Relaxed structures: P63/mmc Ti3Al(0001) on F-43m AlAs(110)

4 cells of Ti3Al(0001) on 5 of AlAs(110), with [11-20] along [001]; the film is strained by +0.8% and −1.3% in the plane and +0.2% along its normal. The learned potential PET-MAD placed the film on the substrate, for up to three pairs of terminations. DFT then relaxed up to 6 Å on each side of the interface, with the rest of the substrate held and the rest of the film rigid, and the same atoms of each slab alone.

The interface (65 Al, 45 As and 60 Ti atoms), relaxed in r2SCAN+rVV10:
170
Lattice="0 5.6672 0 -20.0365 0 0 0 0 40.96" pbc="T T F"
As -18.037 4.08 6.63
As -14.03 4.08 6.63
As -10.022 4.08 6.63
As -6.015 4.08 6.63
As -2.008 4.08 6.63
Al -16.033 5.238 7.309
Al -12.025 5.238 7.309
Al -8.018 5.238 7.309
Al -4.011 5.238 7.309
Al -0.003 5.238 7.309
Al -18.032 2.849 8.752
Al -14.025 2.849 8.752
Al -10.018 2.849 8.752
Al -6.01 2.849 8.752
Al -2.003 2.849 8.752
As -16.03 1.425 8.865
As -12.023 1.425 8.865
As -8.015 1.425 8.865
As -4.008 1.425 8.865
As -0.001 1.425 8.865
As -18.032 4.222 10.828
As -14.025 4.222 10.828
As -10.017 4.222 10.828
As -6.01 4.222 10.828
As -2.003 4.222 10.828
Al -16.028 5.653 10.868
Al -12.02 5.653 10.868
Al -8.013 5.653 10.868
Al -4.006 5.653 10.868
Al 0.002 5.653 10.868
As -16.029 1.417 12.851
As -12.022 1.417 12.851
As -8.015 1.417 12.851
As -4.007 1.417 12.851
As 0 1.417 12.851
Al -18.033 2.834 12.851
Al -14.026 2.834 12.851
Al -10.018 2.834 12.851
Al -6.011 2.834 12.851
Al -2.004 2.834 12.851
Al -16.029 0 14.854
Al -12.022 0 14.854
Al -8.015 0 14.854
Al -4.007 0 14.854
Al 0 0 14.854
As -18.033 4.25 14.854
As -14.026 4.25 14.854
As -10.018 4.25 14.854
As -6.011 4.25 14.854
As -2.004 4.25 14.854
As -16.029 1.417 16.858
As -12.022 1.417 16.858
As -8.015 1.417 16.858
As -4.007 1.417 16.858
As 0 1.417 16.858
Al -18.033 2.834 16.858
Al -14.026 2.834 16.858
Al -10.018 2.834 16.858
Al -6.011 2.834 16.858
Al -2.004 2.834 16.858
As -14.006 4.24 18.846
As -18.031 4.294 18.824
Al -15.993 5.613 18.767
Al -0.056 5.582 18.76
Al -12.039 0.013 18.858
Al -4.006 0.034 18.906
As -5.994 4.218 18.942
As -2.051 4.215 18.881
As -10.03 4.264 18.878
Al -7.999 5.662 18.887
As -20.023 1.382 20.646
As -16.016 1.419 20.656
Al -18.036 2.733 20.663
As -12.134 1.464 20.836
As -8.053 1.421 20.898
Al -10.081 2.811 20.861
Al -14.113 2.918 20.897
As -3.901 1.424 20.973
Al -5.989 2.795 21.008
Al -1.874 2.883 20.953
Al -12.262 0.144 22.86
Al -8.433 0.052 22.913
Al -19.685 0.723 22.934
Al -16.271 0.65 22.917
As -10.451 4.093 22.918
Al -3.727 5.571 22.92
As -14.37 4.27 22.953
As -6.203 4.312 22.977
As -1.427 4.268 22.965
As -18.147 2.905 23.126
Ti -17.798 1.296 25.049
Ti -15.204 2.731 24.972
Ti -0.232 2.661 24.952
Ti -5.233 2.815 25.006
Ti -12.721 4.111 25.033
Al -2.761 1.323 25.101
Ti -10.156 2.647 25.082
Ti -2.853 4.152 25.137
Al -17.758 4.251 25.116
Ti -15.183 5.551 25.144
Ti -10.161 5.581 25.091
Al -12.694 1.317 25.164
Ti -7.789 1.353 25.242
Al -7.724 4.165 25.156
Ti -0.343 5.546 25.22
Ti -5.213 5.579 25.152
Ti -1.841 2.729 27.322
Ti -16.863 2.75 27.32
Ti -19.355 4.106 27.334
Al -19.416 1.32 27.37
Ti -14.347 1.333 27.362
Al -9.414 1.304 27.418
Ti -4.353 1.369 27.362
Ti -11.871 2.708 27.364
Ti -6.876 2.754 27.373
Al -14.377 4.132 27.362
Ti -9.349 4.12 27.364
Al -4.406 4.157 27.404
Ti -16.902 5.55 27.371
Ti -6.914 5.546 27.382
Ti -11.912 5.56 27.386
Ti -1.946 5.596 27.392
Ti -17.813 1.312 29.687
Al -12.75 1.312 29.689
Ti -7.795 1.312 29.687
Al -2.731 1.312 29.689
Ti -10.243 2.715 29.689
Ti -0.225 2.715 29.689
Ti -15.242 2.757 29.689
Ti -5.224 2.757 29.689
Al -17.759 4.145 29.689
Ti -12.804 4.146 29.687
Al -7.74 4.145 29.689
Ti -2.786 4.146 29.687
Ti -15.252 5.549 29.689
Ti -5.234 5.549 29.689
Ti -10.233 5.59 29.689
Ti -0.215 5.59 29.689
Al -19.424 1.315 31.977
Ti -14.361 1.313 32.028
Al -9.406 1.315 31.977
Ti -4.343 1.313 32.028
Ti -16.916 2.745 32.032
Ti -11.909 2.718 32.033
Ti -6.897 2.745 32.032
Ti -1.89 2.718 32.033
Ti -19.37 4.147 32.028
Al -14.415 4.149 31.977
Ti -9.352 4.147 32.028
Al -4.397 4.149 31.977
Ti -16.918 5.551 32.033
Ti -11.907 5.578 32.032
Ti -6.899 5.551 32.033
Ti -1.888 5.578 32.032
Ti -17.878 1.312 34.263
Ti -7.86 1.312 34.263
Ti -10.204 2.65 34.261
Ti -0.186 2.65 34.261
Ti -15.215 2.804 34.261
Ti -5.197 2.804 34.261
Ti -12.869 4.145 34.263
Ti -2.851 4.145 34.263
Ti -15.213 5.484 34.261
Ti -5.195 5.484 34.261
Ti -10.206 5.638 34.261
Ti -0.188 5.638 34.261
Al -12.753 1.311 34.367
Al -2.734 1.311 34.367
Al -17.762 4.145 34.367
Al -7.743 4.145 34.367

The strained slab of P63/mmc Ti3Al(0001) alone (20 Al and 60 Ti atoms), relaxed in r2SCAN+rVV10:
80
Lattice="0 5.6672 0 -20.0365 0 0 0 0 22.4" pbc="T T F"
Al -12.755 1.314 6.532
Al -2.737 1.315 6.532
Al -17.764 4.147 6.532
Al -7.746 4.147 6.532
Ti -17.846 1.314 6.636
Ti -7.827 1.314 6.636
Ti -10.234 2.698 6.642
Ti -0.216 2.698 6.642
Ti -15.244 2.764 6.642
Ti -5.225 2.765 6.641
Ti -12.836 4.149 6.636
Ti -2.818 4.15 6.636
Ti -15.244 5.532 6.643
Ti -5.226 5.534 6.643
Ti -10.235 5.598 6.642
Ti -0.217 5.597 6.643
Al -19.433 1.316 8.902
Ti -14.357 1.315 8.853
Al -9.414 1.316 8.902
Ti -4.339 1.316 8.853
Ti -16.924 2.743 8.855
Ti -11.917 2.717 8.854
Ti -6.905 2.743 8.855
Ti -1.898 2.718 8.854
Ti -19.367 4.149 8.853
Al -14.423 4.149 8.902
Ti -9.348 4.149 8.853
Al -4.405 4.149 8.902
Ti -16.926 5.55 8.855
Ti -11.915 5.577 8.855
Ti -6.908 5.55 8.855
Ti -1.897 5.578 8.855
Ti -17.824 1.311 11.197
Al -12.761 1.311 11.199
Ti -7.806 1.311 11.197
Al -2.742 1.311 11.199
Ti -10.254 2.714 11.199
Ti -0.236 2.714 11.199
Ti -15.253 2.756 11.199
Ti -5.235 2.756 11.199
Al -17.77 4.144 11.199
Ti -12.815 4.144 11.197
Al -7.751 4.144 11.199
Ti -2.797 4.144 11.197
Ti -15.263 5.548 11.199
Ti -5.245 5.548 11.199
Ti -10.244 5.589 11.199
Ti -0.226 5.589 11.199
Al -19.436 1.314 13.487
Ti -14.372 1.312 13.538
Al -9.417 1.314 13.487
Ti -4.354 1.312 13.538
Ti -16.927 2.743 13.542
Ti -11.92 2.716 13.543
Ti -6.908 2.743 13.542
Ti -1.901 2.716 13.543
Ti -19.381 4.146 13.538
Al -14.426 4.148 13.487
Ti -9.363 4.146 13.538
Al -4.408 4.148 13.487
Ti -16.929 5.55 13.543
Ti -11.918 5.577 13.542
Ti -6.91 5.55 13.543
Ti -1.899 5.577 13.542
Ti -17.889 1.311 15.773
Ti -7.871 1.311 15.773
Ti -10.215 2.649 15.771
Ti -0.197 2.649 15.771
Ti -15.226 2.803 15.771
Ti -5.208 2.803 15.771
Ti -12.88 4.144 15.773
Ti -2.862 4.144 15.773
Ti -15.224 5.483 15.771
Ti -5.206 5.483 15.771
Ti -10.217 5.636 15.771
Ti -0.199 5.636 15.771
Al -12.764 1.31 15.877
Al -2.745 1.31 15.877
Al -17.773 4.144 15.877
Al -7.754 4.144 15.877
